Relaxed structures from a DFT study of N on Se's site next to O on Se's site in WSe2 (P63/mmc); 2H polytype, at the measured lattice

They can include metastable forms, forms that only their symmetry keeps from distorting, and reference structures, such as a clean host or a free molecule. Many lattices were held, and may come from another functional. Learned potentials proposed many of the starting structures, and made any amorphous part.

A supercell with the defect (1 N, 1 O, 78 Se and 40 W atoms, charge -1), relaxed in r2SCAN:
120
Lattice="6.564 -11.3692 0 3.282 0 12.96 -11.487 -8.5269 0" pbc="T T T"
Se -3.286 -18.949 1.566
Se -4.924 -16.11 1.571
Se -1.643 -16.109 1.57
Se -6.565 -13.264 1.57
Se -3.283 -13.264 1.569
Se 0.003 -13.264 1.571
Se 3.287 -13.26 1.571
Se -8.206 -10.422 1.567
Se -4.925 -10.422 1.57
Se -1.642 -10.423 1.57
Se 1.643 -10.424 1.571
Se 4.923 -10.43 1.572
Se -6.566 -7.579 1.57
Se -3.282 -7.578 1.57
Se 0 -7.579 1.57
Se 3.281 -7.583 1.571
Se -4.923 -4.737 1.57
Se -1.642 -4.735 1.57
Se 1.639 -4.737 1.571
Se -0.009 -1.893 1.567
W -4.923 -18.005 3.242
W -1.644 -18.004 3.239
W -6.564 -15.16 3.239
W -3.284 -15.159 3.239
W -0.001 -15.16 3.239
W -8.206 -12.314 3.24
W -4.922 -12.316 3.239
W -1.64 -12.317 3.239
W 1.643 -12.317 3.241
W 4.925 -12.317 3.249
W -9.849 -9.475 3.232
W -6.568 -9.474 3.239
W -3.284 -9.474 3.239
W -0.001 -9.475 3.239
W 3.284 -9.477 3.241
W -4.924 -6.632 3.239
W -1.641 -6.63 3.239
W 1.641 -6.631 3.24
W -3.284 -3.788 3.24
W 0 -3.786 3.239
Se -3.282 -18.957 4.91
Se -4.925 -16.108 4.909
Se -1.643 -16.108 4.909
Se -6.565 -13.262 4.909
Se -3.282 -13.264 4.909
Se 0 -13.265 4.909
Se 3.283 -13.265 4.914
Se -8.214 -10.418 4.91
Se -4.926 -10.421 4.908
Se -1.642 -10.422 4.909
Se 1.64 -10.422 4.91
Se 4.925 -10.421 4.915
Se -6.566 -7.58 4.909
Se -3.282 -7.578 4.908
Se -0.001 -7.579 4.909
Se 3.282 -7.578 4.909
Se -4.925 -4.737 4.909
Se -1.641 -4.736 4.909
Se 1.641 -4.734 4.91
Se 0.008 -1.891 4.914
Se -4.934 -6.639 8.05
Se 1.652 -6.614 8.049
Se -1.694 -18.063 8.058
Se -3.281 -15.169 8.057
Se -0.008 -15.179 8.059
Se 3.293 -15.156 8.056
Se -4.926 -12.314 8.058
Se -1.632 -12.319 8.058
Se 1.668 -12.326 8.057
Se 5.011 -12.334 8.058
Se -6.641 -9.493 8.059
Se -3.299 -9.472 8.058
Se 0.007 -9.471 8.056
Se 3.304 -9.478 8.05
Se 6.623 -9.529 8.06
Se -1.631 -6.61 8.056
Se 4.934 -6.628 8.057
Se 0.033 -3.709 8.058
Se 3.268 -3.715 8.059
N 1.647 -0.946 8.566
W -1.657 -16.132 9.725
W 1.644 -16.115 9.72
W -3.28 -13.267 9.723
W 0.014 -13.274 9.722
W 3.32 -13.269 9.722
W 8.209 -10.643 9.707
W -4.948 -10.426 9.724
W -1.642 -10.416 9.721
W 1.659 -10.422 9.719
W 4.95 -10.432 9.715
W -6.583 -7.593 9.715
W -3.283 -7.57 9.719
W 0.011 -7.566 9.717
W 3.29 -7.577 9.718
W 6.577 -7.594 9.724
W -1.622 -4.707 9.722
W 1.651 -4.713 9.713
W 4.921 -4.719 9.724
W 0.199 -1.783 9.707
W 3.094 -1.785 9.707
O 1.647 -0.947 10.964
Se -1.69 -18.071 11.375
Se -3.281 -15.167 11.391
Se -0.005 -15.178 11.386
Se 3.293 -15.157 11.387
Se -4.925 -12.312 11.39
Se -1.631 -12.317 11.385
Se 1.668 -12.321 11.384
Se 5.015 -12.327 11.374
Se -6.645 -9.487 11.374
Se -3.297 -9.468 11.384
Se 0.008 -9.467 11.381
Se 3.307 -9.478 11.383
Se 6.619 -9.536 11.373
Se -4.936 -6.643 11.386
Se -1.63 -6.611 11.381
Se 1.653 -6.612 11.384
Se 4.93 -6.63 11.386
Se 0.042 -3.71 11.373
Se 3.259 -3.715 11.373
